Relaxed structures: Pm-3n W(110) on P-6m2 WC(11-20)

2 cells of W(110) on 5 of WC(11-20), with [001] along [1-100]; the film is strained by −0.1% and −0.6% in the plane and +0.5% along its normal. The learned potential PET-MAD placed the film on the substrate, for up to three pairs of terminations. DFT then relaxed up to 6 Å on each side of the interface, with the rest of the substrate held and the rest of the film rigid, and the same atoms of each slab alone.

The interface (C40W104), relaxed in r2SCAN+rVV10:
144
Lattice="0 5.0315 0 -14.1644 0 0 0 0 38.4" pbc="T T F"
C -12.747 0.961 6.694
C -9.914 0.961 6.694
C -7.081 0.961 6.694
C -4.248 0.961 6.694
C -1.415 0.961 6.694
W -11.332 2.423 6.661
W -8.499 2.423 6.661
W -5.666 2.423 6.661
W -2.833 2.423 6.661
W 0 2.423 6.661
W -11.331 0.006 7.958
W -8.498 0.006 7.958
W -5.665 0.006 7.958
W -2.832 0.006 7.958
W 0.001 0.006 7.958
C -12.749 3.365 7.989
C -9.916 3.365 7.989
C -7.083 3.365 7.989
C -4.25 3.365 7.989
C -1.417 3.365 7.989
C -12.75 0.836 9.459
C -9.917 0.836 9.459
C -7.084 0.836 9.459
C -4.251 0.836 9.459
C -1.418 0.836 9.459
W -11.332 2.526 9.459
W -8.499 2.526 9.459
W -5.666 2.526 9.459
W -2.833 2.526 9.459
W 0 2.526 9.459
W -11.331 0 10.904
W -8.498 0 10.904
W -5.665 0 10.904
W -2.832 0 10.904
W 0.001 0 10.904
C -12.75 3.351 10.908
C -9.917 3.351 10.908
C -7.084 3.351 10.908
C -4.252 3.351 10.908
C -1.419 3.351 10.908
C -7.082 0.844 12.343
C -4.248 0.848 12.337
C -12.746 0.84 12.373
C -9.928 0.837 12.361
C -1.407 0.847 12.354
W -14.158 2.518 12.376
W -11.334 2.514 12.381
W -8.505 2.513 12.353
W -5.667 2.518 12.351
W -2.829 2.524 12.354
W -14.158 0.004 13.828
W -5.665 0.008 13.784
W -2.835 0.017 13.777
C -9.933 3.338 13.836
C -7.073 3.356 13.799
C -4.26 3.372 13.78
C -1.407 3.368 13.814
W -11.332 5.024 13.838
W -8.5 5.022 13.771
C -12.738 3.35 13.857
C -7.007 0.848 15.243
C -4.294 0.885 15.184
W -8.483 2.501 15.221
W -2.853 2.561 15.242
C -12.734 0.823 15.339
C -9.937 0.792 15.28
C -1.421 0.882 15.28
W -14.161 2.53 15.295
W -5.658 2.525 15.272
W -11.342 2.494 15.366
W -8.383 4.933 16.522
W -2.953 0.04 16.56
C -4.287 3.444 16.579
C -1.472 3.534 16.604
W -14.117 4.976 16.708
W -5.648 0.013 16.8
C -9.909 3.334 16.816
C -7.015 3.344 16.791
W -11.321 4.984 16.826
C -12.713 3.344 16.959
W -1.371 1.884 17.753
W -8.466 2.181 17.874
W -4.289 2.23 18.169
W -11.224 2.298 18.312
W -1.924 4.41 18.777
W -9.356 4.678 18.785
W -13.488 3.397 19.162
W -6.623 3.446 19.252
W -13.701 0.884 19.499
W -6.659 0.894 19.46
W -2.333 2.03 20.243
W -4.029 4.579 20.223
W -9.413 2.132 20.348
W -11.165 4.697 20.357
W -4.902 2.121 21.133
W -11.992 2.148 21.2
W -1.346 4.573 21.242
W -8.429 4.629 21.256
W -7.559 2.118 22.09
W -0.5 2.09 22.074
W -12.887 4.622 22.131
W -5.758 4.632 22.072
W -3.163 0.841 22.974
W -10.234 0.87 23.007
W -10.234 3.385 22.992
W -3.159 3.355 22.968
W -12.891 2.115 23.883
W -5.809 2.115 23.883
W -7.572 4.627 23.882
W -0.49 4.627 23.882
W -8.464 2.113 24.774
W -1.382 2.113 24.774
W -12.003 4.628 24.774
W -4.921 4.628 24.774
W -11.116 2.111 25.668
W -4.034 2.111 25.668
W -9.348 4.628 25.667
W -2.266 4.628 25.667
W -13.781 0.854 26.576
W -6.699 0.854 26.576
W -13.784 3.366 26.576
W -6.702 3.366 26.576
W -9.316 2.113 27.45
W -2.234 2.113 27.45
W -11.142 4.625 27.43
W -4.06 4.625 27.43
W -12.028 2.11 28.322
W -4.946 2.11 28.322
W -8.475 4.628 28.291
W -1.393 4.628 28.291
W -12.926 4.624 29.272
W -5.843 4.624 29.272
W -7.58 2.109 29.394
W -0.497 2.109 29.394
W -10.254 0.85 29.98
W -3.172 0.85 29.98
W -10.26 3.363 29.981
W -3.178 3.363 29.981
W -7.778 4.606 30.822
W -0.696 4.606 30.822
W -12.628 2.097 31.009
W -5.545 2.097 31.009
W -12.181 4.616 31.684
W -5.098 4.616 31.684

The strained slab of Pm-3n W(110) alone (W64), relaxed in r2SCAN+rVV10:
64
Lattice="0 5.0315 0 -14.1644 0 0 0 0 26.88" pbc="T T F"
W -8.251 2.146 6.489
W -1.169 2.146 6.489
W -8.741 4.663 7.222
W -1.659 4.663 7.222
W -10.944 2.143 7.383
W -3.861 2.143 7.383
W -13.434 0.897 8.198
W -6.352 0.897 8.198
W -13.435 3.398 8.2
W -6.353 3.398 8.2
W -10.802 4.662 8.794
W -3.72 4.662 8.794
W -9.031 2.147 8.929
W -1.949 2.147 8.929
W -11.661 2.147 9.91
W -4.579 2.147 9.91
W -8.128 4.663 9.874
W -1.046 4.663 9.874
W -12.506 4.663 10.749
W -5.423 4.663 10.749
W -7.259 2.147 10.778
W -0.177 2.147 10.778
W -9.894 0.883 11.655
W -2.812 0.883 11.655
W -9.895 3.412 11.655
W -2.812 3.412 11.655
W -12.543 2.15 12.549
W -5.461 2.15 12.549
W -7.223 4.662 12.547
W -0.141 4.662 12.547
W -8.115 2.148 13.439
W -1.033 2.148 13.439
W -11.655 4.663 13.44
W -4.572 4.663 13.44
W -10.768 2.146 14.333
W -3.686 2.146 14.333
W -9 4.663 14.332
W -1.918 4.663 14.332
W -13.433 0.889 15.242
W -6.351 0.889 15.242
W -13.435 3.401 15.242
W -6.353 3.401 15.242
W -8.967 2.148 16.115
W -1.885 2.148 16.115
W -10.794 4.66 16.096
W -3.712 4.66 16.096
W -11.679 2.145 16.987
W -4.597 2.145 16.987
W -8.126 4.663 16.957
W -1.044 4.663 16.957
W -12.577 4.659 17.937
W -5.495 4.659 17.937
W -7.231 2.144 18.059
W -0.149 2.144 18.059
W -9.905 0.885 18.645
W -2.823 0.885 18.645
W -9.912 3.398 18.647
W -2.83 3.398 18.647
W -7.429 4.641 19.487
W -0.347 4.641 19.487
W -12.279 2.132 19.674
W -5.197 2.132 19.674
W -11.832 4.651 20.35
W -4.75 4.651 20.35

The interface (C40W104), relaxed in r2SCAN+rVV10:
144
Lattice="0 5.0315 0 -14.1644 0 0 0 0 38.4" pbc="T T F"
C -12.747 0.961 6.822
C -9.914 0.961 6.822
C -7.081 0.961 6.822
C -4.248 0.961 6.822
C -1.415 0.961 6.822
W -11.332 2.423 6.79
W -8.499 2.423 6.79
W -5.666 2.423 6.79
W -2.833 2.423 6.79
W 0 2.423 6.79
W -11.331 0.006 8.087
W -8.498 0.006 8.087
W -5.665 0.006 8.087
W -2.832 0.006 8.087
W 0.001 0.006 8.087
C -12.749 3.365 8.118
C -9.916 3.365 8.118
C -7.083 3.365 8.118
C -4.25 3.365 8.118
C -1.417 3.365 8.118
C -12.75 0.836 9.588
C -9.917 0.836 9.588
C -7.084 0.836 9.588
C -4.251 0.836 9.588
C -1.418 0.836 9.588
W -11.332 2.526 9.588
W -8.499 2.526 9.588
W -5.666 2.526 9.588
W -2.833 2.526 9.588
W 0 2.526 9.588
W -11.331 0 11.032
W -8.498 0 11.032
W -5.665 0 11.032
W -2.832 0 11.032
W 0.001 0 11.032
C -12.75 3.351 11.037
C -9.917 3.351 11.037
C -7.084 3.351 11.037
C -4.252 3.351 11.037
C -1.419 3.351 11.037
C -12.748 0.844 12.484
C -9.911 0.848 12.488
C -7.088 0.85 12.484
C -4.252 0.84 12.468
C -1.411 0.84 12.477
W -14.161 2.516 12.495
W -11.329 2.524 12.498
W -8.501 2.527 12.504
W -5.67 2.518 12.487
W -2.831 2.511 12.483
W -11.327 0.014 13.921
W -8.501 0.023 13.946
W -5.668 0.011 13.917
W 0.001 0.002 13.935
C -4.25 3.345 13.919
C -12.751 3.362 13.945
W -2.824 5.016 13.886
C -1.41 3.336 13.952
C -9.909 3.368 13.975
C -7.087 3.368 13.956
C -4.24 0.862 15.33
C -1.377 0.849 15.411
C -12.809 0.875 15.38
C -9.888 0.863 15.419
C -7.074 0.882 15.4
W -14.162 2.527 15.441
W -5.675 2.529 15.399
W -2.825 2.49 15.396
W -11.342 2.553 15.427
W -8.491 2.564 15.473
C -4.278 3.437 16.607
W -2.801 4.901 16.642
W -11.403 0.038 16.706
W -5.605 0.013 16.767
C -12.714 3.414 16.811
W -8.429 0.068 16.856
C -1.387 3.345 16.89
C -7.128 3.454 16.875
W -0.017 4.991 16.905
C -9.917 3.456 17.004
W -11.489 2.589 18.382
W -8.542 2.586 18.483
W -4.547 2.985 18.552
W -10.136 5.01 18.835
W -3.296 0.627 18.898
W -1.853 2.999 18.921
W -12.773 0.272 19.258
W -5.843 0.426 19.306
W -1.122 0.38 20.216
W -13.496 2.814 20.161
W -8.227 0.257 20.325
W -6.436 2.903 20.336
W -10.866 1.539 21.15
W -3.791 1.674 21.226
W -10.925 4.034 21.185
W -3.787 4.164 21.175
W -1.141 2.894 21.934
W -13.519 0.338 22.013
W -6.43 0.373 22.045
W -8.268 2.84 21.989
W -9.108 0.333 22.945
W -2.001 0.369 22.916
W -12.662 2.847 22.902
W -5.573 2.889 22.944
W -11.751 0.357 23.826
W -4.669 0.357 23.826
W -9.983 2.874 23.825
W -2.901 2.874 23.825
W -7.33 1.616 24.723
W -0.248 1.616 24.723
W -7.325 4.133 24.723
W -0.242 4.133 24.723
W -9.985 0.361 25.62
W -2.903 0.361 25.62
W -11.748 2.873 25.619
W -4.665 2.873 25.619
W -12.64 0.359 26.511
W -5.558 0.359 26.511
W -9.097 2.874 26.512
W -2.015 2.874 26.512
W -8.217 0.355 27.411
W -1.135 0.355 27.411
W -13.518 2.873 27.408
W -6.436 2.873 27.408
W -10.87 1.613 28.293
W -3.788 1.613 28.293
W -10.867 4.129 28.295
W -3.784 4.129 28.295
W -13.48 0.357 29.168
W -6.398 0.357 29.168
W -8.254 2.869 29.167
W -1.171 2.869 29.167
W -9.136 0.354 30.155
W -2.054 0.354 30.155
W -12.596 2.868 30.156
W -5.514 2.868 30.156
W -10.044 2.872 30.949
W -2.962 2.872 30.949
W -11.689 0.351 30.95
W -4.606 0.351 30.95
W -7.329 1.61 31.64
W -0.247 1.61 31.64
W -7.319 4.127 31.64
W -0.236 4.127 31.64

The strained slab of Pm-3n W(110) alone (W64), relaxed in r2SCAN+rVV10:
64
Lattice="0 5.0315 0 -14.1644 0 0 0 0 26.88" pbc="T T F"
W -10.316 0.412 6.966
W -3.234 0.412 6.966
W -11.352 2.928 6.965
W -4.27 2.928 6.965
W -12.747 0.412 7.553
W -5.665 0.412 7.553
W -8.921 2.928 7.552
W -1.839 2.928 7.552
W -8.216 0.412 8.51
W -1.134 0.412 8.51
W -13.452 2.928 8.509
W -6.37 2.928 8.509
W -10.835 1.67 9.447
W -3.752 1.67 9.446
W -10.835 4.186 9.447
W -3.752 4.186 9.447
W -13.482 0.412 10.273
W -6.4 0.412 10.273
W -8.186 2.928 10.272
W -1.104 2.928 10.272
W -9.059 0.412 11.196
W -1.977 0.412 11.196
W -12.61 2.927 11.196
W -5.528 2.927 11.196
W -11.718 0.411 12.09
W -4.636 0.411 12.09
W -9.95 2.928 12.088
W -2.868 2.928 12.088
W -7.297 1.67 12.987
W -0.214 1.67 12.987
W -7.291 4.187 12.986
W -0.209 4.187 12.986
W -9.952 0.415 13.884
W -2.869 0.415 13.884
W -11.714 2.927 13.883
W -4.632 2.927 13.883
W -12.606 0.413 14.775
W -5.524 0.413 14.775
W -9.064 2.928 14.775
W -1.981 2.928 14.775
W -8.184 0.409 15.674
W -1.102 0.409 15.674
W -13.485 2.927 15.672
W -6.403 2.927 15.672
W -10.837 1.667 16.557
W -3.754 1.667 16.557
W -10.833 4.183 16.559
W -3.751 4.183 16.559
W -13.447 0.411 17.432
W -6.365 0.411 17.432
W -8.22 2.923 17.431
W -1.138 2.923 17.431
W -9.103 0.408 18.419
W -2.021 0.408 18.419
W -12.563 2.922 18.419
W -5.481 2.922 18.419
W -11.655 0.405 19.214
W -4.573 0.405 19.214
W -10.011 2.926 19.213
W -2.929 2.926 19.213
W -7.295 1.663 19.903
W -0.213 1.663 19.903
W -7.285 4.181 19.904
W -0.203 4.181 19.904
